Relaxed structures from a DFT study of the gas-phase protolysis Al(N(CH3)2)3 + HCOOH → Al(N(CH3)2)2(HCOO) + HN(CH3)2

They can include metastable forms and fragments. Learned potentials proposed many of the starting structures.

A free molecule (1 Al, 5 C, 13 H, 2 N and 2 O atoms, singlet), relaxed in ωB97X-D3(BJ):
23
pbc="F F F"
Al 0.458 -0.198 0.4
C -2.212 0.713 0.438
H -2.63 1.321 1.265
H -3.066 0.218 -0.068
H -1.755 1.408 -0.285
N -1.237 -0.249 0.914
C -1.793 -1.167 1.886
H -2.646 -1.737 1.467
H -2.167 -0.64 2.788
H -1.038 -1.898 2.213
C 0.018 0.239 -2.353
H -0.234 1.215 -2.815
H -0.927 -0.242 -2.056
H 0.476 -0.388 -3.144
N 0.898 0.395 -1.212
C 2.163 1.004 -1.565
H 2.725 0.395 -2.302
H 2.021 2.007 -2.015
H 2.801 1.13 -0.677
O 1.829 0.336 1.658
C 2.073 -0.897 1.812
H 2.861 -1.239 2.504
O 1.384 -1.726 1.147

The products' complex (1 Al, 7 C, 20 H, 3 N and 2 O atoms, singlet), relaxed in ωB97X-D3(BJ):
33
pbc="F F F"
Al 0.102 -0.368 -0.402
C -0.773 -1.193 2.202
H 0.229 -0.91 2.553
H -1.483 -1.17 3.044
H -0.727 -2.212 1.796
N -1.184 -0.26 1.135
C -1.345 1.115 1.639
H -2.065 1.151 2.472
H -1.682 1.766 0.824
H -0.37 1.479 1.994
C 2.359 1.031 0.616
H 3.313 1.208 0.078
H 1.684 1.865 0.363
H 2.589 1.104 1.701
N 1.76 -0.238 0.266
C 2.625 -1.358 0.56
H 2.148 -2.305 0.262
H 2.869 -1.429 1.642
H 3.592 -1.29 0.02
C 0.477 1.665 -2.36
H 0.348 2.762 -2.245
H 1.52 1.424 -2.101
H 0.342 1.437 -3.438
N -0.442 0.921 -1.526
C -1.822 1.169 -1.879
H -2.108 2.233 -1.732
H -2.034 0.927 -2.94
H -2.508 0.55 -1.277
O -2.426 -2.144 -0.603
C -1.375 -2.623 -1.003
H -1.359 -3.614 -1.505
O -0.196 -2.083 -0.891
H -2.058 -0.609 0.736

The reactants' complex (1 Al, 7 C, 20 H, 3 N and 2 O atoms, singlet), relaxed in ωB97X-D3(BJ):
33
pbc="F F F"
Al -0.001 -0.172 -0.013
C -1.109 -1.595 2.204
H -1.777 -1.234 3.013
H -1.286 -2.687 2.113
H -0.068 -1.465 2.545
N -1.333 -0.892 0.958
C -2.685 -1.052 0.465
H -2.945 -2.117 0.295
H -2.811 -0.525 -0.494
H -3.437 -0.646 1.172
C 1.807 -2.374 0.289
H 2.472 -2.483 1.171
H 0.853 -2.868 0.53
H 2.275 -2.945 -0.539
N 1.588 -0.99 -0.067
C 2.809 -0.307 -0.427
H 2.602 0.734 -0.727
H 3.323 -0.791 -1.284
H 3.539 -0.276 0.409
C 0.208 0.885 -2.664
H 0.663 1.849 -2.974
H 1 0.121 -2.683
H -0.533 0.616 -3.444
N -0.388 0.965 -1.348
C -1.464 1.93 -1.284
H -1.118 2.961 -1.51
H -2.278 1.703 -2.002
H -1.92 1.949 -0.28
O 0.113 3.61 1.644
C 0.608 2.673 1.1
H 1.338 2.689 0.273
O 0.331 1.376 1.446
H -0.376 1.355 2.115
